Relaxed structures from a DFT study of Si at the Σ9 (221)[1-10] symmetric tilt grain boundary in fcc Ir

They can include metastable forms and reference structures, such as a clean host or a free molecule. Learned potentials proposed many of the starting structures, and made any amorphous part.

A bicrystal and its third vector (Ir152Si), relaxed in r2SCAN:
153
Lattice="5.4376 8.1564 0.0046 -5.4376 8.1564 0.0046 -0.0001 0.0141 25.0768" pbc="T T T"
Ir -3.397 6.168 0.54
Ir -0.678 6.168 0.544
Ir 2.038 6.168 0.548
Ir -0.681 14.324 0.545
Ir -4.758 8.351 1.169
Ir -2.038 8.35 1.166
Ir 0.68 8.35 1.169
Ir 3.397 8.35 1.166
Ir -0.68 2.528 1.721
Ir -3.399 10.684 1.73
Ir -0.679 10.686 1.717
Ir 2.038 10.686 1.717
Ir -2.037 4.751 2.4
Ir 0.68 4.752 2.414
Ir -2.042 12.908 2.405
Ir 0.68 12.906 2.397
Ir -3.399 7.016 3.048
Ir -0.68 7.016 3.056
Ir 2.039 7.016 3.061
Ir -0.68 15.172 3.053
Ir 0.679 1.136 3.674
Ir -2.036 9.292 3.674
Ir 0.679 9.292 3.676
Ir 3.395 9.292 3.674
Ir -0.68 3.391 4.308
Ir 2.039 3.391 4.313
Ir -0.68 11.546 4.302
Ir 2.039 11.546 4.302
Ir 0.679 13.802 4.943
Ir -2.039 5.66 4.969
Ir 0.679 5.66 4.984
Ir 3.398 5.66 4.969
Ir -3.397 7.948 5.593
Ir -0.679 7.949 5.606
Ir 2.038 7.949 5.61
Ir 4.756 7.948 5.593
Ir 0.679 2.038 6.243
Ir -2.039 10.19 6.242
Ir 0.679 10.19 6.244
Ir 3.398 10.19 6.242
Ir -0.682 4.285 6.878
Ir 2.041 4.285 6.882
Ir -0.677 12.436 6.871
Ir 2.036 12.436 6.871
Ir 0.679 14.696 7.435
Ir -2.035 6.568 7.503
Ir 0.679 6.569 7.515
Ir 3.394 6.568 7.503
Ir -3.393 8.83 8.159
Ir -0.678 8.836 8.189
Ir 2.037 8.836 8.189
Ir 4.752 8.83 8.155
Ir 0.68 2.946 8.802
Ir -2.027 11.097 8.791
Ir 0.68 11.084 8.817
Ir 3.386 11.097 8.791
Ir -3.393 5.203 9.417
Ir -0.683 5.22 9.438
Ir 2.042 5.22 9.443
Ir -0.686 13.36 9.421
Ir -4.758 7.427 9.95
Ir -2.019 7.472 10.082
Ir 0.68 7.482 10.111
Ir 3.379 7.472 10.082
Ir -0.704 1.603 10.742
Ir -0.682 9.701 10.807
Ir 2.041 9.701 10.807
Ir -3.375 9.759 10.752
Ir -2.034 3.86 11.306
Ir 0.68 3.917 11.319
Ir -2.043 12.017 11.311
Ir 0.68 12.025 11.328
Ir -3.381 6.032 11.996
Ir -0.686 6.073 11.984
Ir 2.046 6.073 11.988
Ir -0.697 14.188 12.001
Si -4.759 8.185 12.073
Ir 0.679 2.157 13.125
Ir -2.027 10.182 13.113
Ir 0.679 10.168 13.096
Ir 3.384 10.182 13.113
Ir -0.674 7.985 13.732
Ir 2.032 7.985 13.737
Ir -3.315 7.939 13.847
Ir 4.673 7.939 13.847
Ir -2.038 5.649 14.293
Ir 3.397 5.648 14.293
Ir 0.679 5.66 14.293
Ir 0.679 13.809 14.321
Ir -0.687 3.426 14.989
Ir 2.045 3.426 14.994
Ir -0.681 11.583 14.982
Ir 2.039 11.583 14.982
Ir 0.679 9.324 15.636
Ir 0.679 1.165 15.679
Ir -2.031 9.337 15.656
Ir 3.39 9.337 15.656
Ir -3.403 7.032 16.306
Ir -0.678 7.043 16.255
Ir 2.036 7.043 16.26
Ir -0.677 15.188 16.311
Ir -2.041 4.787 16.896
Ir 0.679 4.79 16.896
Ir -2.039 12.943 16.9
Ir 0.679 12.937 16.902
Ir -0.683 2.521 17.563
Ir -3.396 10.677 17.572
Ir -0.674 10.681 17.574
Ir 2.032 10.681 17.575
Ir -4.758 8.384 18.215
Ir -2.036 8.388 18.203
Ir 0.679 8.391 18.192
Ir 3.394 8.388 18.203
Ir -3.398 6.139 18.848
Ir -0.679 6.142 18.824
Ir 2.038 6.142 18.829
Ir -0.681 14.295 18.852
Ir -2.039 3.9 19.468
Ir 0.679 3.899 19.466
Ir -2.04 12.057 19.473
Ir 0.679 12.059 19.479
Ir -0.681 1.613 20.096
Ir -3.398 9.769 20.105
Ir -0.679 9.77 20.101
Ir 2.037 9.77 20.101
Ir -4.758 7.499 20.767
Ir -2.038 7.5 20.763
Ir 0.679 7.5 20.764
Ir 3.396 7.5 20.763
Ir -3.398 5.245 21.405
Ir -0.679 5.244 21.393
Ir 2.037 5.244 21.398
Ir -0.681 13.401 21.409
Ir 0.679 2.966 22.015
Ir -2.039 11.124 22.018
Ir 0.679 11.124 22.021
Ir 3.397 11.124 22.018
Ir -3.399 8.859 22.674
Ir -0.679 8.859 22.669
Ir 2.038 8.859 22.669
Ir 4.758 8.859 22.67
Ir -2.037 6.638 23.35
Ir 0.679 6.638 23.354
Ir 3.396 6.638 23.35
Ir 0.679 14.794 23.359
Ir -0.679 4.303 23.902
Ir 2.037 4.303 23.907
Ir -0.681 12.455 23.914
Ir 2.039 12.455 23.914
Ir 0.679 2.122 24.529
Ir -2.042 10.276 24.529
Ir 0.679 10.274 24.529
Ir 3.4 10.276 24.529

A bicrystal and its third vector (Ir76Si), relaxed in r2SCAN:
77
Lattice="5.4376 0 0.0001 2.7188 8.1564 0.0095 0.0004 0.0291 25.1945" pbc="T T T"
Ir 4.76 6.177 0.544
Ir 7.476 6.177 0.544
Ir 0.68 0.201 1.167
Ir 3.399 0.202 1.166
Ir 2.039 2.537 1.722
Ir 4.758 2.537 1.722
Ir 3.398 4.761 2.406
Ir 6.117 4.761 2.406
Ir 4.758 7.026 3.056
Ir 7.476 7.026 3.056
Ir 0.679 1.147 3.677
Ir 3.398 1.144 3.677
Ir 2.037 3.396 4.306
Ir 4.759 3.396 4.307
Ir 3.398 5.658 4.95
Ir 6.117 5.663 4.978
Ir 4.759 7.953 5.604
Ir 7.474 7.953 5.604
Ir 0.679 2.039 6.247
Ir 3.398 2.037 6.247
Ir 2.037 4.29 6.879
Ir 4.759 4.29 6.879
Ir 3.398 6.551 7.446
Ir 6.117 6.568 7.513
Ir 2.044 0.674 8.175
Ir 4.752 0.674 8.175
Ir 3.398 2.944 8.785
Ir 6.117 2.94 8.804
Ir 2.036 5.209 9.442
Ir 4.76 5.209 9.442
Ir 3.398 7.43 9.992
Ir 6.117 7.465 10.099
Ir 2.063 1.609 10.784
Ir 4.735 1.609 10.784
Ir 3.399 3.866 11.34
Ir 6.117 3.894 11.319
Si 0.682 0.04 12.119
Ir 2.023 6.048 12.062
Ir 4.775 6.047 12.062
Ir 3.401 2.067 13.201
Ir 6.119 2.184 13.189
Ir 4.82 7.972 13.94
Ir 7.419 7.972 13.94
Ir 3.401 5.684 14.422
Ir 6.12 5.685 14.397
Ir 2.047 3.446 15.086
Ir 4.756 3.446 15.086
Ir 0.683 1.2 15.78
Ir 3.402 1.209 15.772
Ir 4.755 7.058 16.421
Ir 7.486 7.058 16.421
Ir 3.402 4.816 17.011
Ir 6.121 4.806 17.005
Ir 2.041 2.552 17.685
Ir 4.763 2.552 17.685
Ir 0.683 0.261 18.32
Ir 3.402 0.26 18.322
Ir 4.763 6.166 18.962
Ir 7.478 6.166 18.962
Ir 3.402 3.929 19.588
Ir 6.121 3.929 19.591
Ir 2.042 1.646 20.216
Ir 4.762 1.646 20.216
Ir 3.402 7.532 20.885
Ir 6.121 7.53 20.887
Ir 2.043 5.277 21.519
Ir 4.761 5.277 21.519
Ir 3.402 3.001 22.135
Ir 6.12 3.005 22.137
Ir 2.042 0.739 22.783
Ir 4.761 0.739 22.783
Ir 3.401 6.67 23.47
Ir 6.12 6.669 23.469
Ir 2.043 4.334 24.032
Ir 4.76 4.334 24.032
Ir 3.401 2.155 24.647
Ir 6.12 2.152 24.646

A bicrystal and its third vector (Ir38Si), relaxed in r2SCAN:
39
Lattice="2.7188 0 0 0 8.1564 0.0131 0.0002 0.0401 25.3767" pbc="T T T"
Ir 2.039 6.168 0.543
Ir 0.68 0.195 1.159
Ir 2.039 2.529 1.722
Ir 0.68 4.756 2.404
Ir 2.039 7.022 3.053
Ir 0.68 1.139 3.674
Ir 2.039 3.384 4.306
Ir 0.68 5.645 4.951
Ir 2.039 7.944 5.599
Ir 0.68 2.024 6.253
Ir 2.039 4.285 6.879
Ir 0.68 6.548 7.453
Ir 2.039 0.657 8.174
Ir 0.68 2.937 8.791
Ir 2.039 5.209 9.433
Ir 0.68 7.428 10.048
Ir 2.039 1.648 10.831
Ir 0.679 3.911 11.338
Si 0.679 0.084 12.2
Ir 2.039 6.032 12.201
Ir 0.679 2.256 13.305
Ir 2.039 8.002 14.113
Ir 0.679 5.709 14.593
Ir 2.038 3.467 15.246
Ir 0.679 1.235 15.964
Ir 2.038 7.067 16.611
Ir 0.679 4.83 17.183
Ir 2.038 2.575 17.861
Ir 0.679 0.28 18.494
Ir 2.038 6.186 19.149
Ir 0.679 3.948 19.768
Ir 2.039 1.668 20.393
Ir 0.679 7.554 21.065
Ir 2.038 5.3 21.696
Ir 0.679 3.026 22.313
Ir 2.038 0.762 22.96
Ir 0.679 6.694 23.649
Ir 2.038 4.354 24.21
Ir 0.679 2.176 24.825
